Relaxed crystal structures

MnCu4 (I4/m), relaxed in r2SCAN:
{"group": "I4/m", "cell": {"a": 5.789, "c": 3.593}, "sites": [["Mn", "2a", 0, 0, 0], ["Cu", "8h", 0.1974, 0.4014, 0]]}
